Relaxed structures from a DFT study of randomly placed Mo atoms on Al sites in RuAl (Pm-3m); 11.8 per 100 lattice sites, or 24% of the Al sites

They can include metastable forms, forms that only their symmetry keeps from distorting, and reference structures, such as a clean host or a free molecule. Many lattices were held, and may come from another functional. Learned potentials proposed many of the starting structures, and made any amorphous part.

A periodic cell (81 Al, 25 Mo and 106 Ru atoms), relaxed in PBEsol with the lattice free:
212
Lattice="-0.0068 -12.0053 6.007 2.9886 -5.9912 -11.9944 15.002 3.0109 3.0055" pbc="T T T"
Al 4.502 -7.468 -10.508
Ru 2.991 -8.996 -9.003
Ru 5.996 -8.98 -9.006
Ru 2.986 -5.983 -8.979
Ru 5.997 -5.973 -8.99
Ru 8.992 -5.982 -9.013
Ru 12.012 -5.988 -9.03
Mo 4.551 -7.496 -7.587
Al 4.537 -13.515 -7.492
Al 4.515 -10.527 -7.533
Al 7.471 -10.512 -7.513
Al 7.521 -7.483 -7.536
Al 10.496 -7.48 -7.52
Al 13.447 -7.473 -7.488
Al 4.497 -4.501 -7.508
Al 7.484 -4.496 -7.508
Al 10.51 -4.494 -7.52
Al 13.463 -4.495 -7.494
Al 16.492 -4.466 -7.489
Ru 2.998 -17.975 -5.955
Ru 2.966 -14.969 -5.955
Ru 5.989 -14.988 -5.963
Ru 2.963 -11.986 -6.008
Ru 5.991 -11.967 -5.973
Ru 8.982 -12.006 -5.991
Ru 11.979 -12.017 -5.978
Ru 3.012 -8.984 -6.012
Ru 5.986 -8.964 -6.01
Ru 8.977 -8.99 -6.022
Ru 11.983 -9.017 -6.013
Ru 14.978 -8.988 -5.982
Ru 17.954 -8.98 -5.989
Ru 2.985 -6.007 -5.98
Ru 5.991 -5.997 -5.977
Ru 8.969 -5.98 -6.006
Ru 11.974 -5.994 -6.027
Ru 14.996 -6.001 -6.016
Ru 2.993 -3.036 -5.993
Ru 6.002 -3.016 -5.964
Ru 8.982 -2.998 -5.982
Ru 11.967 -2.977 -5.992
Ru 14.968 -2.996 -5.983
Mo 16.536 -10.579 -4.553
Mo 16.43 -1.492 -4.573
Al 4.511 -16.466 -4.459
Al 7.492 -16.469 -4.493
Al 10.502 -16.476 -4.472
Al 4.524 -13.496 -4.501
Al 7.462 -13.51 -4.48
Mo 10.439 -13.52 -4.468
Al 13.495 -13.509 -4.463
Mo 4.562 -10.51 -4.476
Al 7.523 -10.502 -4.497
Al 10.46 -10.487 -4.501
Mo 13.403 -10.499 -4.509
Mo 7.555 -7.565 -4.498
Al 4.502 -7.499 -4.479
Al 10.511 -7.475 -4.509
Al 13.447 -7.457 -4.528
Mo 16.474 -7.444 -4.49
Mo 1.399 -4.485 -4.478
Mo 4.496 -4.497 -4.489
Mo 7.604 -4.519 -4.468
Al 10.542 -4.52 -4.49
Al 13.44 -4.506 -4.5
Al 16.469 -4.481 -4.518
Mo 10.606 -1.498 -4.473
Al 13.484 -1.518 -4.474
Ru 2.972 -14.988 -2.968
Ru 8.98 -14.99 -2.973
Ru 11.987 -14.975 -2.99
Ru 14.975 -14.992 -2.965
Ru 3.005 -11.993 -3.01
Ru 6.011 -11.973 -2.958
Ru 8.991 -11.974 -2.963
Ru 12.002 -11.991 -2.99
Ru 14.965 -11.965 -2.968
Ru 3.011 -9.008 -3.015
Ru 6.007 -8.977 -3.007
Ru 9.006 -8.971 -2.987
Ru 11.993 -8.997 -2.996
Ru 14.982 -8.981 -3.026
Ru 2.984 -6.009 -3.003
Ru 5.982 -5.998 -2.989
Ru 8.97 -5.993 -2.991
Ru 11.99 -6.014 -2.991
Ru 14.989 -5.995 -3.007
Ru 2.995 -3.016 -3.004
Ru 5.994 -3 -2.984
Ru 8.997 -2.998 -2.99
Ru 11.991 -3.005 -2.961
Ru 15.002 -3.02 -2.966
Ru 5.975 -14.977 -2.94
Mo 4.518 -13.452 -1.5
Al 7.519 -13.502 -1.488
Al 10.491 -13.498 -1.49
Al 13.461 -13.498 -1.466
Al 16.463 -13.496 -1.499
Al 1.48 -10.497 -1.464
Al 7.503 -10.461 -1.471
Al 13.486 -10.448 -1.485
Al 1.486 -7.545 -1.466
Al 4.494 -7.541 -1.454
Al 10.516 -7.466 -1.45
Al 13.467 -7.471 -1.48
Al 16.479 -7.497 -1.48
Mo 16.447 -4.605 -1.459
Al 1.486 -4.495 -1.472
Al 7.506 -4.509 -1.453
Al 10.511 -4.535 -1.474
Al 13.452 -4.522 -1.456
Al 1.491 -1.453 -1.498
Al 7.521 -1.489 -1.469
Al 10.514 -1.487 -1.476
Al 13.461 -1.487 -1.497
Al 4.496 -10.474 -1.448
Mo 16.465 -10.489 -1.434
Mo 10.52 -10.446 -1.441
Al 7.511 -7.5 -1.442
Mo 4.478 -4.562 -1.374
Mo 4.455 -1.403 -1.449
Ru 3.019 -12.032 -0.016
Ru 6.025 -12.017 0.026
Ru 8.999 -12.017 0.036
Ru 11.995 -11.978 0
Ru 14.958 -11.987 0.02
Ru 2.989 -9.01 -0.023
Ru 6.016 -9.008 0.006
Ru 9.018 -9.007 0.013
Ru 12.017 -8.984 0.007
Ru 15.002 -8.979 -0.015
Ru 2.964 -6.002 -0.017
Ru 5.982 -6 0.002
Ru 8.984 -6.006 0.014
Ru 12.014 -5.996 0.034
Ru 14.997 -5.991 0.01
Ru 2.989 -2.992 -0.015
Ru 5.975 -2.98 -0.018
Ru 9 -2.978 0.006
Ru 11.999 -2.983 0.033
Ru 15.014 -2.994 0.022
Ru 3.011 0.01 0.02
Ru 6.005 0.015 -0.011
Ru 9.015 0.04 -0.027
Ru 12.011 0.043 0.016
Ru 15.005 0.018 0.033
Mo 13.452 -1.518 1.439
Al 1.483 -13.46 1.493
Al 4.472 -13.491 1.509
Mo 7.494 -13.438 1.53
Al 1.504 -10.49 1.451
Al 4.48 -10.477 1.494
Al 10.516 -10.473 1.525
Al 13.473 -10.451 1.529
Al 16.458 -10.465 1.534
Al 7.511 -10.446 1.508
Al 1.501 -7.546 1.523
Al 4.456 -7.538 1.484
Al 7.502 -7.51 1.528
Al 10.524 -7.481 1.499
Al 1.519 -4.511 1.511
Al 4.494 -4.526 1.516
Al 7.507 -4.51 1.485
Al 10.488 -4.535 1.485
Al 13.464 -4.528 1.547
Al 4.494 -1.485 1.508
Mo 7.548 -1.476 1.537
Al 10.503 -1.483 1.489
Al 10.482 1.532 1.49
Mo 13.469 1.638 1.507
Al 13.473 -7.479 1.582
Ru 3.002 -12.021 3.002
Ru 6 -12.008 3.012
Ru 9.003 -12.01 3.004
Ru 12.004 -11.992 3.018
Ru 14.998 -12.019 3.022
Ru 2.979 -9.028 2.998
Ru 5.986 -9.018 3.01
Ru 9.001 -9.002 3.009
Ru 11.98 -8.99 3.017
Ru 14.999 -9.002 3.001
Ru 2.983 -6.005 2.982
Ru 5.972 -6.014 2.982
Ru 8.977 -5.995 3.025
Ru 11.966 -5.971 3.048
Ru 14.985 -5.975 3.017
Ru 5.998 -3.003 2.973
Ru 9.018 -3.007 3
Ru 11.972 -2.972 3.039
Ru 14.988 -2.972 3.011
Ru 12.007 0.022 2.998
Ru 14.995 0.026 3.012
Mo 7.485 -4.548 4.423
Mo 13.49 -1.503 4.439
Al 1.511 -10.492 4.516
Al 4.451 -10.461 4.492
Al 10.523 -10.466 4.494
Mo 7.513 -10.432 4.501
Al 13.505 -10.438 4.518
Al 4.475 -7.516 4.479
Al 7.466 -7.509 4.477
Al 10.485 -7.497 4.465
Al 13.496 -7.501 4.483
Al 10.488 -4.521 4.504
Al 13.492 -4.521 4.485
Ru 5.997 -9.011 6.009
Ru 9.003 -8.97 6.005
Ru 11.977 -8.961 6.015
Ru 15.008 -8.977 6.024
Ru 11.969 -5.984 6.038
Ru 14.984 -6.001 6.023
Al 13.502 -7.498 7.524

A periodic cell (81 Al, 25 Mo and 106 Ru atoms), relaxed in PBEsol with the lattice free:
212
Lattice="-3.0024 6.0031 -12.0052 3.0035 -12.0045 -6.0021 -15.017 -3.0016 0.0013" pbc="T T T"
Al -13.503 -7.487 -16.532
Al -10.515 -7.537 -16.532
Al -7.501 -7.546 -16.526
Al -4.507 -7.537 -16.471
Al -7.515 -4.48 -16.496
Mo -4.496 -4.465 -16.54
Al -1.52 -4.494 -16.503
Ru -12.043 -8.985 -15.012
Ru -9.016 -9.02 -15.007
Ru -15.03 -6 -14.99
Ru -12 -5.993 -14.979
Ru -9.011 -6.003 -15.026
Ru -6.009 -5.972 -15.04
Ru -3.021 -5.984 -15.031
Ru -0.009 -5.981 -15.022
Ru -15.01 -2.985 -14.983
Ru -11.99 -2.998 -14.968
Ru -9.011 -2.984 -14.99
Ru -6.014 -2.984 -15.015
Ru -3.013 -3.003 -14.999
Mo -13.581 -4.56 -13.567
Al -13.496 -10.471 -13.495
Al -10.547 -10.52 -13.503
Mo -10.468 -7.661 -13.52
Al -13.521 -7.518 -13.498
Al -7.51 -7.504 -13.522
Al -4.523 -7.506 -13.536
Mo -1.426 -7.479 -13.539
Mo -10.43 -4.581 -13.506
Al -7.49 -4.514 -13.507
Al -1.52 -4.514 -13.509
Al -16.555 -1.522 -13.48
Al -13.513 -1.511 -13.482
Mo -10.48 -1.456 -13.467
Al -4.471 -1.485 -13.49
Al -1.538 -1.507 -13.469
Al -7.495 1.507 -13.505
Al -4.503 1.462 -13.494
Mo -4.498 -4.514 -13.434
Mo -7.413 -1.489 -13.411
Ru -12.015 -8.978 -11.985
Ru -8.99 -9.026 -11.987
Ru -5.995 -9.009 -11.985
Ru -2.996 -8.987 -11.989
Ru -0.007 -8.989 -12.012
Ru -15.028 -6.014 -11.971
Ru -12.009 -5.999 -11.993
Ru -9.028 -6.01 -12.013
Ru -6.023 -6.018 -12.024
Ru -3.006 -6.043 -12.028
Ru 0.001 -5.995 -12.003
Ru -14.992 -3.011 -11.988
Ru -11.997 -3.028 -11.99
Ru -9.008 -3.004 -11.991
Ru -6.025 -3.001 -11.996
Ru -3.014 -3.032 -11.984
Ru -15.029 -0.016 -12.035
Ru -12.006 -0.01 -12.005
Ru -8.998 0.003 -11.998
Ru -6.006 0.02 -11.992
Ru -3 -0.004 -11.982
Ru -15.048 3.009 -12.029
Ru -12.003 2.983 -12.011
Ru -8.979 2.993 -12.009
Ru -5.988 3.014 -12.017
Ru -3.004 3.006 -12.022
Al -13.517 -10.517 -10.482
Al -10.523 -10.507 -10.499
Al -7.506 -10.51 -10.484
Mo -4.556 -10.455 -10.544
Al -13.524 -7.537 -10.489
Al -10.472 -7.533 -10.483
Al -7.514 -7.506 -10.479
Al -4.518 -7.48 -10.495
Al -1.473 -7.482 -10.477
Mo -13.551 -4.564 -10.522
Al -4.529 -4.558 -10.464
Al -1.538 -4.557 -10.495
Al -10.498 -4.529 -10.466
Al -7.479 -4.544 -10.47
Al -10.495 -1.485 -10.513
Al -4.506 -1.481 -10.486
Al -1.531 -1.49 -10.51
Mo -13.553 -1.383 -10.505
Al -16.535 1.513 -10.531
Al -10.499 1.517 -10.505
Al -7.479 1.53 -10.477
Al -4.494 1.517 -10.483
Al -1.516 1.5 -10.521
Al -13.563 1.56 -10.529
Al -4.485 4.493 -10.5
Al -7.483 -1.472 -10.443
Ru -12.005 -12.024 -8.994
Ru -8.991 -12.038 -8.999
Ru -5.973 -12.031 -9.011
Ru -12.002 -8.994 -8.997
Ru -8.989 -9.048 -8.976
Ru -5.995 -9.034 -8.98
Ru -3.016 -9.034 -9.011
Ru -0.006 -9.016 -9.004
Ru -12.039 -6.002 -9.005
Ru -9.029 -6.016 -8.992
Ru -6.021 -6.045 -8.99
Ru -3.007 -6.038 -9.01
Ru 0.012 -5.994 -9.009
Ru -15.013 -2.997 -9.007
Ru -12.038 -2.984 -9.009
Ru -9.026 -2.992 -9.019
Ru -6.003 -3.006 -9.021
Ru -2.996 -3.019 -9.017
Ru -0.019 -2.996 -8.992
Ru -15.027 0.002 -9.028
Ru -12.016 0.027 -9.017
Ru -9.014 0.021 -9.008
Ru -5.994 0.03 -8.991
Ru -2.968 0.018 -8.991
Ru -9.02 3.013 -9.002
Ru -5.98 3.041 -8.993
Ru -2.972 3.006 -9.01
Al -7.485 -4.5 -7.559
Mo -10.483 -1.442 -7.61
Al -10.525 -13.48 -7.465
Mo -10.561 -10.511 -7.519
Al -7.506 -10.527 -7.493
Al -1.491 -10.489 -7.511
Al 1.48 -10.476 -7.489
Al -13.532 -7.542 -7.527
Al -10.486 -7.526 -7.526
Al -7.522 -7.498 -7.517
Al -4.523 -7.486 -7.535
Al -1.483 -7.481 -7.513
Al 1.498 -7.5 -7.537
Al -1.532 -4.567 -7.522
Mo -13.513 -4.51 -7.524
Al -10.484 -4.513 -7.538
Al -4.517 -4.512 -7.531
Al -13.545 -1.453 -7.501
Al -7.473 -1.497 -7.541
Al -4.524 -1.483 -7.547
Mo -1.62 -1.532 -7.543
Al -10.48 1.538 -7.496
Al -7.485 1.526 -7.542
Al -4.506 1.507 -7.521
Al -1.507 1.535 -7.492
Mo -4.536 -10.459 -7.404
Ru -12.041 -11.988 -5.982
Ru -9.007 -11.978 -5.993
Ru -5.984 -12 -5.999
Ru -2.993 -12.013 -5.999
Ru -0.023 -12.017 -5.992
Ru 2.961 -11.978 -6.011
Ru -12.017 -8.986 -5.995
Ru -8.999 -8.974 -5.974
Ru -6.024 -8.979 -5.975
Ru -3.012 -8.987 -6.006
Ru -0.014 -8.988 -5.996
Ru -12.019 -6.003 -6.02
Ru -9.029 -5.978 -5.987
Ru -6.025 -6.004 -5.999
Ru -3.022 -6.024 -6.004
Ru 0.012 -5.997 -5.998
Ru -15.008 -3.022 -6.029
Ru -12 -3.003 -6.044
Ru -9.026 -2.997 -6.025
Ru -5.999 -2.989 -6.011
Ru -2.996 -3.003 -6.006
Ru 0.013 -3.01 -6.014
Ru -15.02 0.005 -6.002
Ru -11.979 -0.009 -6.021
Ru -8.994 -0.028 -6.015
Ru -6.006 0.03 -5.963
Ru -2.994 0.009 -5.99
Mo -7.428 -4.495 -4.568
Al -10.521 -10.521 -4.526
Al -7.509 -10.514 -4.522
Mo -10.506 -7.568 -4.51
Al -13.519 -7.515 -4.506
Al -7.505 -7.474 -4.489
Al -4.513 -7.479 -4.504
Al -1.482 -7.481 -4.486
Al 1.497 -7.499 -4.5
Mo -1.507 -4.574 -4.546
Mo -13.57 -4.482 -4.454
Mo -10.521 -4.493 -4.489
Al -4.498 -4.509 -4.519
Al -13.513 -1.459 -4.533
Al -7.477 -1.514 -4.512
Al -4.499 -1.503 -4.506
Al -1.522 -1.501 -4.511
Mo -10.504 -1.44 -4.483
Mo -4.471 1.537 -4.514
Al -1.497 1.515 -4.513
Ru -12.017 -5.997 -3.005
Ru -9.016 -5.994 -2.986
Ru -6.014 -6.004 -2.981
Ru -3.024 -6.003 -2.999
Ru 0.018 -5.993 -3.005
Ru -15.017 -2.982 -3.022
Ru -12.02 -2.997 -3.023
Ru -9.019 -3.016 -3.028
Ru -5.999 -3.002 -3.005
Ru -2.985 -3.007 -3.003
Ru 0.007 -3.011 -3.022
Ru -6.017 0.004 -2.978
Ru -2.998 -0.019 -2.982
Al -13.52 -4.472 -1.47
Al -10.516 -4.478 -1.463
Al -7.492 -4.465 -1.489
Al -7.522 -1.53 -1.475
Mo -4.515 -1.519 -1.466
Mo -1.421 -1.525 -1.47
Al -10.512 -1.51 -1.443

A periodic cell (81 Al, 25 Mo and 106 Ru atoms), relaxed in PBEsol with the lattice free:
212
Lattice="0.0009 -5.9962 11.9997 -8.9964 8.9953 5.9997 -12.0035 -9.0007 -3.004" pbc="T T T"
Mo -13.441 -7.573 -1.481
Al -10.476 -7.52 -1.467
Ru -12.022 -9.019 0.007
Ru -14.997 -6.01 -0.001
Ru -12.015 -5.984 -0.009
Ru -9.007 -5.974 0.015
Ru -9.013 -2.977 0.008
Ru -6.008 -2.959 0.003
Al -13.494 -7.518 1.488
Al -10.492 -7.524 1.483
Al -16.504 -4.474 1.493
Al -13.497 -4.478 1.505
Mo -10.46 -4.452 1.484
Al -7.472 -4.47 1.489
Al -4.537 -4.474 1.476
Al -13.502 -1.464 1.476
Al -10.495 -1.476 1.501
Al -7.487 -1.502 1.512
Al -4.515 -1.51 1.495
Al -1.519 -1.507 1.518
Mo -4.486 1.444 1.539
Ru -12.009 -9.002 3.001
Ru -8.994 -8.987 3.011
Ru -14.997 -6.012 2.983
Ru -11.988 -6.011 2.978
Ru -9.01 -5.993 2.996
Ru -6.007 -5.981 2.992
Ru -18.009 -2.981 3.009
Ru -14.994 -2.992 2.986
Ru -11.994 -3.002 2.988
Ru -9.006 -3.013 3.009
Ru -6.007 -2.973 3.015
Ru -3.019 -2.984 2.987
Ru -18.004 -0.011 2.98
Ru -15.011 -0.006 2.99
Ru -12.007 -0.008 3.012
Ru -9.001 -0.019 3.014
Ru -6.001 -0.003 3.001
Ru -3.018 -0.009 3.016
Ru -9.014 2.999 3.004
Ru -5.999 2.988 2.995
Al -13.505 -10.511 4.485
Al -10.49 -10.507 4.501
Mo -13.504 -7.556 4.509
Mo -10.426 -7.591 4.508
Al -7.467 -7.504 4.492
Al -13.515 -4.509 4.475
Mo -7.365 -4.502 4.495
Al -4.475 -4.486 4.516
Mo -16.476 -4.422 4.494
Al -19.475 -1.476 4.519
Al -16.47 -1.471 4.52
Al -13.513 -1.493 4.503
Al -10.522 -1.489 4.518
Al -7.52 -1.504 4.516
Al -4.53 -1.533 4.543
Al -1.504 -1.538 4.504
Al -16.507 1.46 4.523
Mo -13.564 1.463 4.482
Al -10.496 1.473 4.51
Al -7.506 1.499 4.5
Al -4.523 1.498 4.512
Al -13.537 4.506 4.516
Mo -10.573 4.525 4.478
Mo -7.482 4.553 4.474
Mo -10.538 -4.455 4.562
Ru -11.989 -12.001 6.01
Ru -14.997 -8.996 5.988
Ru -12.01 -9.003 6.011
Ru -8.991 -9.004 6.009
Ru -15.003 -6.013 5.971
Ru -12.009 -6.009 5.976
Ru -9.013 -5.99 5.96
Ru -6.007 -5.994 6.018
Ru -17.997 -3.001 6
Ru -14.99 -3.013 6.005
Ru -12.014 -3.002 6.009
Ru -9.003 -3.025 5.991
Ru -6.023 -2.99 6.03
Ru -2.996 -2.984 6.014
Ru -17.992 -0.006 6.011
Ru -14.982 -0.015 6.007
Ru -12.012 -0.001 6.017
Ru -9.004 -0.009 6.025
Ru -6 0.008 5.991
Ru -2.998 0.015 5.985
Ru -15.006 2.987 6.001
Ru -11.993 3.002 5.994
Ru -9.006 3.026 5.996
Ru -5.994 3.016 5.998
Ru -11.974 6.006 5.986
Ru -8.993 6.013 5.997
Al -13.503 -10.512 7.507
Al -10.478 -10.512 7.482
Al -16.52 -7.505 7.478
Al -13.516 -7.502 7.514
Al -10.478 -7.505 7.499
Al -7.495 -7.496 7.483
Al -4.505 -7.5 7.492
Al -16.496 -4.493 7.506
Al -13.51 -4.498 7.515
Al -10.506 -4.513 7.533
Al -7.499 -4.498 7.518
Al -4.484 -4.481 7.477
Al -1.519 -4.493 7.495
Al -19.464 -1.487 7.517
Al -16.483 -1.496 7.494
Al -13.519 -1.486 7.532
Mo -10.496 -1.483 7.503
Al -7.491 -1.478 7.49
Al -4.481 -1.512 7.508
Mo -4.543 1.43 7.483
Al -16.479 1.47 7.498
Al -13.515 1.48 7.494
Al -10.512 1.501 7.476
Al -7.508 1.499 7.487
Al -7.497 4.509 7.482
Mo -10.539 4.524 7.574
Ru -12.013 -12.009 9.02
Ru -8.971 -12.005 9.003
Ru -15.004 -9.021 8.969
Ru -11.997 -9.026 8.994
Ru -8.986 -9.003 9.003
Ru -5.998 -8.986 8.989
Ru -18.011 -5.993 8.983
Ru -15.022 -6.018 8.956
Ru -12.013 -6.015 8.96
Ru -8.99 -5.995 8.971
Ru -5.986 -5.994 8.998
Ru -2.981 -6.019 9
Ru -20.975 -3.005 9.001
Ru -17.985 -2.993 9.002
Ru -15 -3.013 9.007
Ru -12.003 -2.994 8.999
Ru -9.005 -2.971 8.978
Ru -6.014 -2.981 9.015
Ru -2.996 -2.987 9.032
Ru -14.982 0.01 9
Ru -11.978 0.015 9.005
Ru -8.977 0.02 9.018
Ru -6.006 0.006 8.991
Ru -12.019 2.997 8.976
Ru -8.993 2.989 9.003
Ru -5.989 3.001 8.978
Ru -8.989 6.002 8.992
Mo -10.415 -10.464 10.422
Mo -4.501 -4.533 10.373
Al -7.457 -10.471 10.526
Mo -13.566 -10.408 10.502
Al -16.471 -7.502 10.471
Al -13.514 -7.469 10.47
Al -10.508 -7.479 10.459
Al -7.503 -7.479 10.479
Al -4.515 -7.518 10.475
Mo -19.489 -4.492 10.521
Al -16.491 -4.519 10.472
Mo -13.507 -4.525 10.481
Al -10.494 -4.527 10.475
Al -7.511 -4.52 10.489
Al -1.497 -4.511 10.477
Al -16.46 -1.477 10.487
Al -13.514 -1.497 10.495
Al -10.518 -1.502 10.497
Mo -7.527 -1.507 10.536
Al -4.513 -1.501 10.507
Al -13.532 1.496 10.526
Mo -10.555 1.506 10.504
Al -7.477 1.5 10.528
Al -10.516 4.509 10.528
Mo -7.49 4.537 10.477
Ru -14.988 -9.002 11.985
Ru -11.991 -9.003 11.985
Ru -17.995 -6.001 11.971
Ru -15.008 -6.002 11.975
Ru -11.991 -6.018 11.978
Ru -8.992 -6.011 11.997
Ru -5.986 -5.98 12.003
Ru -3.011 -6 12.005
Ru -17.976 -3.009 11.997
Ru -15.016 -3.008 12.001
Ru -11.997 -3.005 11.996
Ru -8.99 -2.999 11.997
Ru -5.973 -3.036 12.015
Ru -2.991 -3.025 12.021
Ru -14.997 -0.009 12.01
Ru -12.002 -0.015 12.006
Ru -9.01 0.016 12.005
Ru -6.001 -0.013 11.99
Ru -11.997 2.983 11.999
Ru -8.984 3.003 12.003
Al -16.508 -7.505 13.5
Mo -7.585 -4.558 13.505
Al -16.478 -4.536 13.478
Al -13.499 -4.532 13.472
Al -10.535 -4.525 13.495
Al -16.489 -1.483 13.516
Mo -13.554 -1.515 13.497
Al -10.495 -1.496 13.483
Al -7.483 -1.498 13.507
Al -4.518 -1.492 13.496
Al -10.51 1.497 13.48
Al -7.473 1.495 13.483
Mo -19.45 -4.524 13.552
Ru -15.005 -3.014 14.992
Ru -11.99 -3.002 15.005
Ru -11.995 -0.001 14.985
Ru -9.006 -0.001 14.999
Ru -5.989 0.013 15
Ru -8.984 2.994 14.982
Al -10.493 1.501 16.49
Al -7.485 1.513 16.461
Ru -9.004 2.984 17.989
